Relaxed structures: amorphous Be0.5Zr0.5O0.91N0.39 on 4H-SiC

The learned potential PET-MAD made the insulator by melting and quenching. DFT then relaxed each cell, the stacks only partly.

A periodic stack with two interfaces, and hydrogen caps where the channel is cut (Be24C120H24N22O51Si120Zr24), relaxed in r2SCAN:
385
Lattice="9.2284 5.328 0 -9.2284 5.328 0 0 0 43.9804" pbc="T T T"
Si -3.011 5.304 0.004
Si 0.024 5.287 0.019
Si -4.626 7.975 0.021
Si -1.468 8.011 0.006
Si -6.108 5.289 0.082
C 0.005 1.767 0.628
C -4.554 4.401 0.587
C 1.563 4.396 0.58
C 4.609 4.419 0.611
C -6.131 7.073 0.645
C -3.044 7.097 0.589
C 0.05 7.085 0.577
C 3.108 7.066 0.562
C 6.172 7.069 0.6
C 1.564 9.743 0.649
C -1.515 9.771 0.594
C -1.512 4.427 0.652
Si 0 1.775 2.502
Si -4.599 4.428 2.503
Si -1.534 4.435 2.526
Si 1.544 4.429 2.495
Si 4.609 4.44 2.506
Si 7.695 4.447 2.497
Si -6.154 7.101 2.522
Si -3.072 7.102 2.505
Si 0.012 7.102 2.499
Si 3.085 7.095 2.482
Si 6.155 7.096 2.493
Si 1.538 9.763 2.516
C -1.538 0.888 3.142
C 1.538 0.888 3.142
C -6.152 3.552 3.142
C -3.076 3.552 3.142
C 0 3.552 3.142
C 3.076 3.552 3.142
C 6.152 3.552 3.142
C -4.614 6.216 3.142
C -1.538 6.216 3.142
C 1.538 6.216 3.142
C 4.614 6.216 3.142
C 0 8.88 3.142
Si -1.538 0.888 5.036
Si 1.538 0.888 5.036
Si -6.152 3.552 5.036
Si -3.076 3.552 5.036
Si 0 3.552 5.036
Si 3.076 3.552 5.036
Si 6.152 3.552 5.036
Si -4.614 6.216 5.036
Si -1.538 6.216 5.036
Si 1.538 6.216 5.036
Si 4.614 6.216 5.036
Si 0 8.88 5.036
C -3.076 1.776 5.666
C 0 1.776 5.666
C 3.076 1.776 5.666
C -7.69 4.44 5.666
C -4.614 4.44 5.666
C -1.538 4.44 5.666
C 1.538 4.44 5.666
C 4.614 4.44 5.666
C 7.69 4.44 5.666
C -3.076 7.104 5.666
C 0 7.104 5.666
C 3.076 7.104 5.666
Si -3.076 1.776 7.554
Si 0 1.776 7.554
Si 3.076 1.776 7.554
Si -7.69 4.44 7.554
Si -4.614 4.44 7.554
Si -1.538 4.44 7.554
Si 1.538 4.44 7.554
Si 4.614 4.44 7.554
Si 7.69 4.44 7.554
Si -3.076 7.104 7.554
Si 0 7.104 7.554
Si 3.076 7.104 7.554
C 0 0 8.178
C -4.614 2.664 8.178
C -1.538 2.664 8.178
C 1.538 2.664 8.178
C 4.614 2.664 8.178
C -6.152 5.328 8.178
C -3.076 5.328 8.178
C 0 5.328 8.178
C 3.076 5.328 8.178
C 6.152 5.328 8.178
C -1.538 7.992 8.178
C 1.538 7.992 8.178
Si 0 0 10.071
Si -4.614 2.664 10.071
Si -1.538 2.664 10.071
Si 1.538 2.664 10.071
Si 4.614 2.664 10.071
Si -6.152 5.328 10.071
Si -3.076 5.328 10.071
Si 0 5.328 10.071
Si 3.076 5.328 10.071
Si 6.152 5.328 10.071
Si -1.538 7.992 10.071
Si 1.538 7.992 10.071
C -3.076 1.776 10.702
C 0 1.776 10.702
C 3.076 1.776 10.702
C -7.69 4.44 10.702
C -4.614 4.44 10.702
C -1.538 4.44 10.702
C 1.538 4.44 10.702
C 4.614 4.44 10.702
C 7.69 4.44 10.702
C -3.076 7.104 10.702
C 0 7.104 10.702
C 3.076 7.104 10.702
H -3.076 1.776 11.772
H 0 1.776 11.772
H 3.076 1.776 11.772
H -7.69 4.44 11.772
H -4.614 4.44 11.772
H -1.538 4.44 11.772
H 1.538 4.44 11.772
H 4.614 4.44 11.772
H 7.69 4.44 11.772
H -3.076 7.104 11.772
H 0 7.104 11.772
H 3.076 7.104 11.772
H -3.076 1.776 15.632
H 0 1.776 15.632
H 3.076 1.776 15.632
H -7.69 4.44 15.632
H -4.614 4.44 15.632
H -1.538 4.44 15.632
H 1.538 4.44 15.632
H 4.614 4.44 15.632
H 7.69 4.44 15.632
H -3.076 7.104 15.632
H 0 7.104 15.632
H 3.076 7.104 15.632
C -3.076 1.776 16.702
C 0 1.776 16.702
C 3.076 1.776 16.702
C -7.69 4.44 16.702
C -4.614 4.44 16.702
C -1.538 4.44 16.702
C 1.538 4.44 16.702
C 4.614 4.44 16.702
C 7.69 4.44 16.702
C -3.076 7.104 16.702
C 0 7.104 16.702
C 3.076 7.104 16.702
Si 0 0 17.333
Si -4.614 2.664 17.333
Si -1.538 2.664 17.333
Si 1.538 2.664 17.333
Si 4.614 2.664 17.333
Si -6.152 5.328 17.333
Si -3.076 5.328 17.333
Si 0 5.328 17.333
Si 3.076 5.328 17.333
Si 6.152 5.328 17.333
Si -1.538 7.992 17.333
Si 1.538 7.992 17.333
C 0 0 19.227
C -4.614 2.664 19.227
C -1.538 2.664 19.227
C 1.538 2.664 19.227
C 4.614 2.664 19.227
C -6.152 5.328 19.227
C -3.076 5.328 19.227
C 0 5.328 19.227
C 3.076 5.328 19.227
C 6.152 5.328 19.227
C -1.538 7.992 19.227
C 1.538 7.992 19.227
Si -3.076 1.776 19.85
Si 0 1.776 19.85
Si 3.076 1.776 19.85
Si -7.69 4.44 19.85
Si -4.614 4.44 19.85
Si -1.538 4.44 19.85
Si 1.538 4.44 19.85
Si 4.614 4.44 19.85
Si 7.69 4.44 19.85
Si -3.076 7.104 19.85
Si 0 7.104 19.85
Si 3.076 7.104 19.85
C -3.076 1.776 21.738
C 0 1.776 21.738
C 3.076 1.776 21.738
C -7.69 4.44 21.738
C -4.614 4.44 21.738
C -1.538 4.44 21.738
C 1.538 4.44 21.738
C 4.614 4.44 21.738
C 7.69 4.44 21.738
C -3.076 7.104 21.738
C 0 7.104 21.738
C 3.076 7.104 21.738
Si -1.538 0.888 22.368
Si 1.538 0.888 22.368
Si -6.152 3.552 22.368
Si -3.076 3.552 22.368
Si 0 3.552 22.368
Si 3.076 3.552 22.368
Si 6.152 3.552 22.368
Si -4.614 6.216 22.368
Si -1.538 6.216 22.368
Si 1.538 6.216 22.368
Si 4.614 6.216 22.368
Si 0 8.88 22.368
C -1.538 0.888 24.262
C 1.538 0.888 24.262
C -6.152 3.552 24.262
C -3.076 3.552 24.262
C 0 3.552 24.262
C 3.076 3.552 24.262
C 6.152 3.552 24.262
C -4.614 6.216 24.262
C -1.538 6.216 24.262
C 1.538 6.216 24.262
C 4.614 6.216 24.262
C 0 8.88 24.262
Si -3.089 1.79 24.894
Si 0.003 1.778 24.933
Si 3.064 1.78 24.916
Si -4.618 4.441 24.903
Si -1.535 4.434 24.893
Si 1.537 4.436 24.916
Si 4.607 4.44 24.873
Si 7.685 4.448 24.896
Si -7.692 4.452 24.911
Si -3.08 7.111 24.868
Si -0.003 7.091 24.886
Si 3.065 7.104 24.887
C -3.098 7.137 26.748
C -3.14 1.825 26.784
C 3.048 1.804 26.82
C -1.548 4.435 26.789
C 1.528 4.443 26.828
C -7.715 4.474 26.813
C -4.63 4.472 26.816
C 4.585 4.456 26.751
C 7.646 4.471 26.806
C -0.038 7.082 26.775
C 3.014 7.117 26.77
C -0.017 1.794 26.858
Si -3.064 5.367 27.333
Si 6.081 5.381 27.349
Si -1.557 8.007 27.346
Si -1.583 2.66 27.431
Si 4.596 2.7 27.37
Si 3.059 5.343 27.401
Si 1.463 8.016 27.358
Si -0.013 5.292 27.473
Si 9.183 5.343 27.496
Si -6.164 5.369 27.483
Si 4.504 8.033 27.456
Si 1.528 2.691 27.572
O 4.648 2.685 29.04
O -2.899 5.547 28.977
O 5.841 5.585 28.982
O -1.455 7.954 29.006
O 1.287 8.072 29.02
O -1.681 2.607 29.09
O 0.014 5.078 29.123
O 3.208 5.41 29.057
N -6.036 5.45 29.227
N 4.166 8.018 29.195
N -0.134 10.54 29.238
N 1.585 2.768 29.335
Be 4.448 6.356 29.575
Be -2.207 6.796 29.739
Be -0.149 8.806 29.702
Be -5.062 4.26 29.838
Be -5.215 6.759 29.751
Be 2.588 7.78 29.776
Be 1.237 4.334 29.872
Zr 1.3 0.98 30.399
Zr -2.069 4.153 30.512
Zr 7.273 6.038 30.521
Zr 4.481 3.948 30.93
O 6.461 4.168 31.212
O -4.222 4.421 31.174
O 4.572 6.025 31.153
O -4.992 7.042 31.246
O 1.715 4.834 31.332
N -2.256 6.511 31.287
O 2.441 7.624 31.313
O -0.264 8.725 31.28
O -0.356 1.29 31.642
N -2.632 2.372 31.577
Be -3.82 6.026 31.806
Be -1.803 8.347 31.809
Be 1.684 6.314 31.856
N -0.798 4.305 32.042
Zr 4.611 7.798 32.224
N -7.162 5.596 32.301
Be 0.767 4.171 32.423
Zr 1.249 9.107 32.624
O 3.975 3.584 32.786
Zr -1.456 6.03 33.182
O 0.847 6.677 33.15
Zr -1.27 2.575 33.293
Zr -5.808 6.9 33.404
O -1.92 8.158 33.385
N -3.811 5.97 33.521
O 0.838 3.275 33.669
O 2.905 8.44 33.704
O -3.495 2.309 33.944
O 3.382 5.89 34.074
Be 3.838 4.285 34.226
Be 2.233 6.948 34.211
O -1.741 4.363 34.546
O 0.302 9.149 34.537
O -0.856 1.096 34.787
O 5.321 4.567 34.969
N 3.066 3.044 35.123
Be 1.532 3.645 35.064
Be 0.226 7.566 35.089
O -5.858 5.754 35.26
O -1.059 6.689 35.311
Zr -2.646 8.312 35.281
Zr -3.744 5.085 35.397
Zr 4.933 6.499 35.42
Be -0.489 10.25 35.424
N 1.642 7.317 35.747
Zr 2.225 9.308 35.798
Be -0.845 5.04 35.875
O -4.929 3.415 36.049
Be -0.149 1.416 36.132
Be -5.911 7.142 36.144
N 0.809 4.599 36.275
O -3.748 6.934 36.279
O -8.444 5.475 36.407
Be 1.864 5.886 36.394
O -1.665 9.657 36.453
O 3.41 5.881 36.95
Be -2.074 2.797 37.114
N -2 4.496 37.121
N 5.891 7.069 37.224
N -0.669 2.056 37.456
O 2.796 1.95 37.649
O -6.755 4.013 37.832
Zr 3.496 4.014 37.967
Zr 4.054 7.947 38.081
Zr 0.135 3.799 38.198
Zr 6.909 5.563 38.312
Zr -7.874 5.93 38.5
Zr -2.675 5.061 38.974
N 5.166 4.643 39.101
N 2.083 4.459 39.203
O -4.344 3.959 39.349
O 8.67 5.324 39.274
O -2.985 6.934 39.556
O 0.772 2.292 39.707
O 3.37 7.165 39.84
N -1.004 4.452 39.958
O -7.077 5.3 40.234
O 6.459 6.81 40.215
Zr 4.631 5.739 40.84
Zr -0.618 1.353 40.986
Zr 1.361 4.067 41.111
Zr 3.102 8.862 41.083
Be -3.026 2.459 41.499
Zr -2.993 7.28 41.462
Be -1.373 4.426 41.651
Be -7.377 5.997 41.737
N 4.703 7.898 42.126
N 1.587 2.385 42.189
N -1.627 2.822 42.228
O 3.017 5.152 42.202
N -9.015 5.444 42.244
O -0.037 5.112 42.343
O 5.986 5.244 42.31
O -2.771 5.381 42.277
O -4.607 7.945 42.345
O -1.442 8.028 42.34
O 1.772 8.076 42.295
O -6.11 5.246 42.423
Si 1.552 2.581 43.92
Si -9.183 5.327 43.927
Si 3.08 5.281 43.911
Si 6.149 5.291 43.948
Si 4.66 7.939 43.879
Si 1.594 7.993 43.935
Si -1.527 2.655 43.957

A periodic stack with two interfaces, and hydrogen caps where the channel is cut (Be24C120H24N22O51Si120Zr24), relaxed in r2SCAN:
385
Lattice="9.2284 5.328 0 -9.2284 5.328 0 0 0 43.1934" pbc="T T T"
Si -0.011 0.01 0.057
Si 1.52 8.033 0.142
C -3.074 1.836 0.535
C 1.543 4.435 0.544
C 0.007 1.794 0.626
C -4.649 4.484 0.621
C -1.54 4.461 0.611
C 4.612 4.494 0.612
C 7.664 4.454 0.587
C -6.139 7.104 0.62
C -3.092 7.11 0.596
C -0.022 7.121 0.625
C 3.083 7.13 0.64
C -7.714 4.473 0.692
Si -3.077 1.79 2.485
Si 0.004 1.783 2.516
Si -7.692 4.45 2.549
Si -1.538 4.443 2.498
Si 1.54 4.434 2.485
Si 7.683 4.438 2.505
Si -4.622 4.452 2.507
Si 4.614 4.45 2.505
Si -6.146 7.098 2.507
Si -3.081 7.1 2.493
Si -0.01 7.102 2.516
Si 3.085 7.105 2.526
C -1.538 0.888 3.142
C 1.538 0.888 3.142
C -6.152 3.552 3.142
C -3.076 3.552 3.142
C 0 3.552 3.142
C 3.076 3.552 3.142
C 6.152 3.552 3.142
C -4.614 6.216 3.142
C -1.538 6.216 3.142
C 1.538 6.216 3.142
C 4.614 6.216 3.142
C 0 8.88 3.142
Si -1.538 0.888 5.036
Si 1.538 0.888 5.036
Si -6.152 3.552 5.036
Si -3.076 3.552 5.036
Si 0 3.552 5.036
Si 3.076 3.552 5.036
Si 6.152 3.552 5.036
Si -4.614 6.216 5.036
Si -1.538 6.216 5.036
Si 1.538 6.216 5.036
Si 4.614 6.216 5.036
Si 0 8.88 5.036
C -3.076 1.776 5.666
C 0 1.776 5.666
C 3.076 1.776 5.666
C -7.69 4.44 5.666
C -4.614 4.44 5.666
C -1.538 4.44 5.666
C 1.538 4.44 5.666
C 4.614 4.44 5.666
C 7.69 4.44 5.666
C -3.076 7.104 5.666
C 0 7.104 5.666
C 3.076 7.104 5.666
Si -3.076 1.776 7.554
Si 0 1.776 7.554
Si 3.076 1.776 7.554
Si -7.69 4.44 7.554
Si -4.614 4.44 7.554
Si -1.538 4.44 7.554
Si 1.538 4.44 7.554
Si 4.614 4.44 7.554
Si 7.69 4.44 7.554
Si -3.076 7.104 7.554
Si 0 7.104 7.554
Si 3.076 7.104 7.554
C 0 0 8.178
C -4.614 2.664 8.178
C -1.538 2.664 8.178
C 1.538 2.664 8.178
C 4.614 2.664 8.178
C -6.152 5.328 8.178
C -3.076 5.328 8.178
C 0 5.328 8.178
C 3.076 5.328 8.178
C 6.152 5.328 8.178
C -1.538 7.992 8.178
C 1.538 7.992 8.178
Si 0 0 10.071
Si -4.614 2.664 10.071
Si -1.538 2.664 10.071
Si 1.538 2.664 10.071
Si 4.614 2.664 10.071
Si -6.152 5.328 10.071
Si -3.076 5.328 10.071
Si 0 5.328 10.071
Si 3.076 5.328 10.071
Si 6.152 5.328 10.071
Si -1.538 7.992 10.071
Si 1.538 7.992 10.071
C -3.076 1.776 10.702
C 0 1.776 10.702
C 3.076 1.776 10.702
C -7.69 4.44 10.702
C -4.614 4.44 10.702
C -1.538 4.44 10.702
C 1.538 4.44 10.702
C 4.614 4.44 10.702
C 7.69 4.44 10.702
C -3.076 7.104 10.702
C 0 7.104 10.702
C 3.076 7.104 10.702
H -3.076 1.776 11.772
H 0 1.776 11.772
H 3.076 1.776 11.772
H -7.69 4.44 11.772
H -4.614 4.44 11.772
H -1.538 4.44 11.772
H 1.538 4.44 11.772
H 4.614 4.44 11.772
H 7.69 4.44 11.772
H -3.076 7.104 11.772
H 0 7.104 11.772
H 3.076 7.104 11.772
H -3.076 1.776 15.632
H 0 1.776 15.632
H 3.076 1.776 15.632
H -7.69 4.44 15.632
H -4.614 4.44 15.632
H -1.538 4.44 15.632
H 1.538 4.44 15.632
H 4.614 4.44 15.632
H 7.69 4.44 15.632
H -3.076 7.104 15.632
H 0 7.104 15.632
H 3.076 7.104 15.632
C -3.076 1.776 16.702
C 0 1.776 16.702
C 3.076 1.776 16.702
C -7.69 4.44 16.702
C -4.614 4.44 16.702
C -1.538 4.44 16.702
C 1.538 4.44 16.702
C 4.614 4.44 16.702
C 7.69 4.44 16.702
C -3.076 7.104 16.702
C 0 7.104 16.702
C 3.076 7.104 16.702
Si 0 0 17.333
Si -4.614 2.664 17.333
Si -1.538 2.664 17.333
Si 1.538 2.664 17.333
Si 4.614 2.664 17.333
Si -6.152 5.328 17.333
Si -3.076 5.328 17.333
Si 0 5.328 17.333
Si 3.076 5.328 17.333
Si 6.152 5.328 17.333
Si -1.538 7.992 17.333
Si 1.538 7.992 17.333
C 0 0 19.227
C -4.614 2.664 19.227
C -1.538 2.664 19.227
C 1.538 2.664 19.227
C 4.614 2.664 19.227
C -6.152 5.328 19.227
C -3.076 5.328 19.227
C 0 5.328 19.227
C 3.076 5.328 19.227
C 6.152 5.328 19.227
C -1.538 7.992 19.227
C 1.538 7.992 19.227
Si -3.076 1.776 19.85
Si 0 1.776 19.85
Si 3.076 1.776 19.85
Si -7.69 4.44 19.85
Si -4.614 4.44 19.85
Si -1.538 4.44 19.85
Si 1.538 4.44 19.85
Si 4.614 4.44 19.85
Si 7.69 4.44 19.85
Si -3.076 7.104 19.85
Si 0 7.104 19.85
Si 3.076 7.104 19.85
C -3.076 1.776 21.738
C 0 1.776 21.738
C 3.076 1.776 21.738
C -7.69 4.44 21.738
C -4.614 4.44 21.738
C -1.538 4.44 21.738
C 1.538 4.44 21.738
C 4.614 4.44 21.738
C 7.69 4.44 21.738
C -3.076 7.104 21.738
C 0 7.104 21.738
C 3.076 7.104 21.738
Si -1.538 0.888 22.369
Si 1.538 0.888 22.369
Si -6.152 3.552 22.369
Si -3.076 3.552 22.369
Si 0 3.552 22.369
Si 3.076 3.552 22.369
Si 6.152 3.552 22.369
Si -4.614 6.216 22.369
Si -1.538 6.216 22.369
Si 1.538 6.216 22.369
Si 4.614 6.216 22.369
Si 0 8.88 22.369
C -1.538 0.888 24.262
C 1.538 0.888 24.262
C -6.152 3.552 24.262
C -3.076 3.552 24.262
C 0 3.552 24.262
C 3.076 3.552 24.262
C 6.152 3.552 24.262
C -4.614 6.216 24.262
C -1.538 6.216 24.262
C 1.538 6.216 24.262
C 4.614 6.216 24.262
C 0 8.88 24.262
Si -0.006 1.78 24.924
Si 3.07 1.774 24.916
Si -7.687 4.44 24.87
Si -4.615 4.436 24.868
Si -1.535 4.432 24.9
Si 1.542 4.437 24.927
Si 4.613 4.439 24.926
Si -3.072 7.098 24.898
Si -0.004 7.093 24.877
Si 3.078 7.088 24.866
Si 6.162 7.092 24.922
Si -1.534 9.764 24.896
C -4.617 4.404 26.738
C 0.004 7.069 26.746
C 3.081 7.065 26.731
C 1.556 9.746 26.749
C -0.018 1.766 26.838
C -1.539 4.415 26.776
C 1.546 4.428 26.847
C -6.169 7.08 26.831
C -3.066 7.073 26.789
C -1.505 9.741 26.785
C 4.623 4.422 26.853
C 6.166 7.057 26.852
Si 1.54 7.956 27.274
Si 4.608 7.952 27.329
Si -6.136 5.279 27.391
Si -3.089 5.275 27.357
Si -0.015 5.307 27.448
Si -4.605 7.946 27.442
Si -1.501 7.961 27.416
Si 0.038 10.631 27.381
Si 1.503 2.656 27.511
Si 3.079 5.332 27.505
Si 6.207 5.258 27.476
Si -1.561 2.675 27.553
O 1.621 7.899 28.915
O -3.127 5.112 29.013
O -9.059 5.264 29.039
O 4.422 7.944 28.966
O 6.333 5.028 29.14
O -6.067 5.221 29.059
N -1.457 7.926 29.148
N -0.133 5.329 29.182
N -4.525 7.882 29.17
N 1.439 2.675 29.261
N -1.581 2.837 29.28
N 3.097 5.519 29.29
Be 3.041 7.3 29.586
Be -1.643 4.553 29.669
Be -3.008 7.556 29.705
Be -0.491 6.773 29.855
Be -1.812 9.26 30.221
Zr -6.253 6.995 30.27
Zr -0.384 1.551 30.383
Zr 4.667 4.447 30.352
Zr -4.498 4.046 30.479
Zr 1.419 4.635 30.51
Zr 0.949 9.049 30.545
O 2.968 8.178 30.922
O -2.903 8.299 31.096
O 3.145 3.442 31.27
N -2.073 5.277 31.265
N 0.151 7.231 31.338
N -0.879 10.05 31.393
N 1.391 0.961 31.645
O -5.314 5.494 31.592
O 0.142 3.452 31.659
O 5.554 5.562 31.791
O -3.774 3.069 32.111
O -1.46 1.696 32.3
Be 7.14 5.493 32.312
Zr -1.866 6.96 32.4
Be -6.654 5.36 32.475
O 2.173 5.465 32.501
Zr -1.89 3.742 32.582
Be 0.279 10.383 32.633
O 1.5 9.321 32.653
Zr 1.412 7.217 33.131
Zr 0.851 2.227 33.282
Zr 4.96 6.702 33.386
O -3.585 7.695 33.648
O -6.286 6.007 33.899
Be 2.515 4.818 33.986
O -2.485 5.275 33.969
O 6.69 5.263 34.049
O -0.448 6.922 33.972
O 3.295 7.727 34.006
N 0.181 0.403 34.176
O -0.568 3.59 34.217
O 2.121 3.32 34.377
O 4.065 5.112 34.448
Zr -4.325 5.879 34.541
Be 7.93 5.868 34.822
O -3.57 2.565 34.9
Zr 5.425 3.714 35.105
O 1.588 5.848 35.053
Be 4.063 8.21 35.346
Zr -0.483 5.243 35.413
Zr -7.493 5.229 35.482
Be -2.361 2.671 35.841
O -5.407 4.424 35.837
Be 2.015 3.099 35.971
O -1.369 1.484 36.051
N -4.002 7.01 36.148
O 3.533 3.635 36.514
N 1.783 1.555 36.695
O -2.001 3.873 36.746
O 6.807 4.081 36.654
O 3.683 7.374 36.716
N 0.806 4.109 36.806
O -1.203 6.763 36.782
Zr 2.783 5.53 36.86
Be -2.736 6.743 37.125
N 1.089 9.506 37.188
Zr -0.181 2.358 37.511
Zr -0.664 8.626 37.637
Zr -5.349 7.278 37.798
Zr -5.578 3.635 38.024
Be 6.301 4.706 38.02
Be -7.683 5.672 38.097
Be 0.479 4.832 38.263
Be -2.303 3.646 38.365
O 4.872 5.115 38.377
O -6.102 5.551 38.498
O -1.995 2.047 38.64
N 1.803 5.732 38.599
O -3.242 6.853 38.595
O -3.793 3.894 39.058
N -0.91 4.41 39.129
N 0.55 1.091 39.228
N 7.426 4.368 39.189
O 3.278 3.084 39.349
O -0.329 7.587 39.464
O 2.695 8.286 39.572
Zr -1.957 6.069 40.047
Zr -1.327 0.909 40.084
Zr 4.564 4.586 40.316
Zr 1.386 6.562 40.321
Be -1.184 8.664 40.264
Be -3.873 3.989 40.65
Be -0.576 3.971 40.705
Be 1.287 0.804 40.835
Be 3.099 2.517 40.783
Be 2.857 8.925 41.017
N -3.089 5.174 41.427
N -0.024 5.354 41.412
O 1.693 2.309 41.505
O -1.285 2.725 41.479
N 4.48 2.881 41.477
O -4.819 3.023 41.515
O -6.487 5.204 41.486
O 3.07 5.529 41.475
O 6.12 5.455 41.487
O -1.652 7.926 41.521
O 0.031 0.077 41.595
O 1.635 8.129 41.712
Si -3.098 5.326 43.133
Si -0.016 5.351 43.135
Si 1.57 2.622 43.168
Si -4.644 2.747 43.166
Si -1.492 2.711 43.152
Si 4.612 2.707 43.152
Si -6.205 5.341 43.162
Si 3.072 5.374 43.176
Si 6.139 5.378 43.16
Si -1.575 7.99 43.171
